Relaxed surfaces of In2SeS2 (I41md)

Miller indices refer to the conventional cell with roughly a = 7.5 Å, c = 11.6 Å. A slab's termination, or an adsorbate's site, needn't be the most stable one. Unless it was free, the lattice is the bulk crystal's, which may come from another functional.

A (110) slab (24 In, 24 S and 12 Se atoms), relaxed in r2SCAN with the first 22 atoms held:
60
Lattice="7.7415 0 0 1.329 15.4258 0 0 0 30.0416" pbc="T T F"
Se 7.139 2.999 12.404
Se 7.804 10.712 12.404
In 5.362 6.815 13.624
In 6.026 14.528 13.624
S 3.277 1.208 13.695
S 3.61 5.064 13.73
S 3.942 8.921 13.695
S 4.274 12.777 13.73
In 5.029 2.959 13.801
In 5.694 10.672 13.801
Se 7.471 6.855 15.021
Se 8.136 14.568 15.021
In 3.38 4.757 16.241
In 4.044 12.47 16.241
S 1.485 3.162 16.347
S 5.356 3.162 16.312
S 2.149 10.875 16.347
S 6.02 10.875 16.312
In 7.25 4.757 16.418
In 7.915 12.47 16.418
Se 3.601 6.855 17.638
Se 4.265 14.568 17.638
Se 3.365 8.407 7.144
S 1.848 12.708 7.108
S 7.947 5.155 7.624
In 2.236 10.46 8.245
In 1.448 7.197 8.274
S 7.318 1.255 8.502
S 7.681 9.276 8.457
In 1.956 14.363 8.723
In 1.072 3.303 8.773
Se 3.316 2.949 9.824
Se 3.471 11.04 10.414
S 1.751 7.065 10.847
In 7.544 8.711 10.874
In 6.877 0.926 11.008
S 5.661 7.076 11.096
S 2.423 14.677 11.129
S 6.345 14.725 11.069
In 3.017 0.866 11.216
In 3.655 8.642 11.158
In 1.452 6.708 18.837
In 1.798 10.762 18.823
S 8.161 12.818 18.947
S 7.085 1.182 19.013
S 7.405 5.088 18.961
S 7.805 8.888 18.962
In 1.162 2.919 19.147
In 2.212 14.628 19.134
Se 3.618 2.307 19.265
Se 3.91 10.682 20.247
In 7.483 8.001 21.212
In 3.79 8.407 21.19
S 1.912 6.841 21.488
In 7.096 1.083 21.604
In 3.066 1.301 21.563
S 2.642 14.777 21.584
Se 1.036 3.036 22.015
S 5.61 7.551 22.545
S 5.055 0.634 22.824

A (100) slab (12 In, 12 S and 6 Se atoms), relaxed in r2SCAN:
30
Lattice="7.4018 0 0 0 11.4083 0 0 0 25.3936" pbc="T T F"
In 0 8.131 6.859
S 3.701 4.585 7.664
Se 3.701 2.502 8.482
S 1.829 8.092 8.934
S 5.573 8.092 8.934
Se 0 4.071 9.284
In 1.951 5.675 9.272
In 5.451 5.675 9.272
In 0 8.531 10.605
S 0 11.023 10.853
In 3.701 3.012 11.02
S 3.701 5.486 11.083
S 1.887 2.428 12.697
S 5.515 2.428 12.697
Se 0 7.059 12.697
Se 3.701 9.781 12.697
In 1.72 11.348 12.697
In 5.682 11.348 12.697
S 3.701 5.486 14.31
In 3.701 3.012 14.374
S 0 11.023 14.541
In 0 8.531 14.789
Se 0 4.071 16.11
In 1.951 5.675 16.122
In 5.451 5.675 16.122
S 1.829 8.092 16.459
S 5.573 8.092 16.459
Se 3.701 2.502 16.911
S 3.701 4.585 17.729
In 0 8.131 18.535

A (110) slab (12 In, 12 S and 6 Se atoms), relaxed in r2SCAN with the first 14 atoms held:
30
Lattice="7.7415 0 0 -0.6645 7.7129 0 0 0 30.2181" pbc="T T F"
In 4.694 0.9 12.404
S 2.054 7.018 12.475
S 5.924 7.018 12.509
In 0.823 0.9 12.58
Se 4.473 2.999 13.801
In 6.251 6.815 15.021
S 0.593 1.208 15.092
S 0.261 5.064 15.126
In 6.583 2.959 15.197
Se 4.141 6.855 16.418
In 0.491 4.757 17.638
S 2.386 3.162 17.743
S 6.257 3.162 17.709
In 4.362 4.757 17.814
S 1.47 2.595 7.256
In 1.428 4.917 7.602
Se 0.308 6.985 8.4
S 3.609 5.013 9
In 2.579 2.727 9.514
S 4.503 1.204 9.868
In 2.348 6.881 9.995
Se 0.81 3.068 11.336
Se 0.478 6.925 18.882
In 2.681 3.025 20.224
S 4.171 5.061 20.35
In 2.247 6.583 20.704
S 3.941 1.157 21.218
Se 0.64 3.129 21.818
In 1.76 1.061 22.616
S 1.137 6.452 22.962

A (101) slab (12 In, 12 S and 6 Se atoms), relaxed in r2SCAN with the first 13 atoms held:
30
Lattice="7.4018 0 0 -3.7009 6.7996 0 0 0 32.1719" pbc="T T F"
In 0 4.223 12.583
Se 0 1.821 13.379
S 0 6.217 14.055
Se 3.701 4.213 14.932
In -1.726 5.54 15.793
In 1.726 5.54 15.793
In 0 2.072 15.897
S 1.826 0.816 17.139
S 5.576 0.816 17.139
S 0 4.23 17.119
In 0 0.194 18.793
Se 3.701 4.592 19.589
S 0 2.189 20.265
Se 0 5.223 7.231
S 3.701 3.992 7.503
Se 0 2.896 7.745
In 2.154 3.256 9.199
In 5.247 3.256 9.199
In 0 6.119 9.68
S 3.701 1.652 10.454
S -1.833 4.973 10.949
S 1.833 4.973 10.949
Se 3.701 0.208 21.147
In 1.733 1.55 22.017
In 5.669 1.55 22.017
In 3.701 4.794 22.153
S 0 0.199 23.314
S -1.865 3.6 23.341
S 1.865 3.6 23.341
In 3.701 2.756 25.237

A (211) slab (16 In, 16 S and 8 Se atoms), relaxed in r2SCAN with the first 12 atoms held:
40
Lattice="7.7415 0 0 -2.874 12.6982 0 0 0 27.0457" pbc="T T F"
In 6.915 1.321 11.282
S 0.926 2.96 11.907
In -0.494 4.907 12.71
In -2.051 11.375 12.764
In 1.82 11.302 12.925
Se 5.47 8.887 13.171
S 2.718 0.087 13.518
S 6.589 0.101 13.486
S 1.258 6.459 13.528
Se 5.138 4.295 13.966
In -0.162 8.348 14.461
S 1.59 9.987 15.086
S 4.604 4.786 7.219
Se 0.661 2.831 7.952
S 5.13 8.757 8.343
In 6.009 3.465 8.659
In 4.552 6.465 8.941
In 1.374 4.442 9.724
In 3.962 10.051 9.909
Se 4.744 1.773 10.159
S -1.011 5.539 10.323
S -2.307 12.024 10.375
S 2.8 6.157 10.586
Se 1.685 9.763 10.956
In 0.349 12.019 15.807
In 1.357 5.725 15.942
In 5.285 5.718 16.032
Se 1.304 3.039 16.374
S 4.944 0.831 16.748
S -0.56 7.198 16.694
S 3.264 6.852 16.964
In 3.683 2.909 17.409
Se -1.417 11.664 17.71
S 5.548 4.277 18.103
In 0.729 1.487 18.646
In 4.626 0.346 19.218
Se 0.19 10.966 19.302
In 3.955 6.019 19.56
S 2.874 2.182 19.732
S 6.744 0.926 20.252

A (110) slab (24 In, 24 S and 12 Se atoms), relaxed in r2SCAN with the first 28 atoms held:
60
Lattice="7.7415 0 0 -1.329 15.4258 0 0 0 30.2181" pbc="T T F"
In 4.694 0.9 12.404
In 4.03 8.613 12.404
S 2.054 7.018 12.475
S 5.924 7.018 12.509
S 1.389 14.731 12.475
S 5.26 14.731 12.509
In 0.823 0.9 12.58
In 0.159 8.613 12.58
Se 4.473 2.999 13.801
Se 3.809 10.712 13.801
In 6.251 6.815 15.021
In 5.586 14.528 15.021
S 0.593 1.208 15.092
S 0.261 5.064 15.126
S -0.071 8.921 15.092
S -0.403 12.777 15.126
In 6.583 2.959 15.197
In 5.918 10.672 15.197
Se 4.141 6.855 16.418
Se 3.476 14.568 16.418
In 0.491 4.757 17.638
In -0.173 12.47 17.638
S 2.386 3.162 17.743
S 6.257 3.162 17.709
S 1.721 10.875 17.743
S 5.592 10.875 17.709
In 4.362 4.757 17.814
In 3.697 12.47 17.814
S 5.631 10.779 7.055
S 1.502 10.827 7.311
In -0.477 12.269 7.92
In 3.711 11.19 8.478
Se -0.247 14.611 8.666
Se 0.129 6.982 8.799
In 0.839 9.36 9.23
S 4.047 5.019 9.383
S 4.514 1.24 9.898
S 3.446 8.998 9.896
In 2.337 6.592 9.959
S 3.879 13.019 9.99
In 1.912 14.398 9.987
In 2.966 3.096 10.236
Se 0.656 3.02 11.192
Se -0.148 10.713 11.168
Se 0.321 6.873 19.028
Se -0.478 14.57 19.053
In 2.633 6.954 19.983
S 4.88 1.455 20.234
In 2.91 2.828 20.233
S 4.181 5.098 20.319
In 2.003 10.45 20.257
S 3.112 12.855 20.322
S 3.711 8.875 20.837
In 0.504 13.215 20.992
Se -0.201 10.837 21.425
Se 0.748 3.043 21.547
In 3.38 15.043 21.737
In 0.521 0.699 22.292
S 1.171 14.686 22.907
S 5.303 14.631 23.155
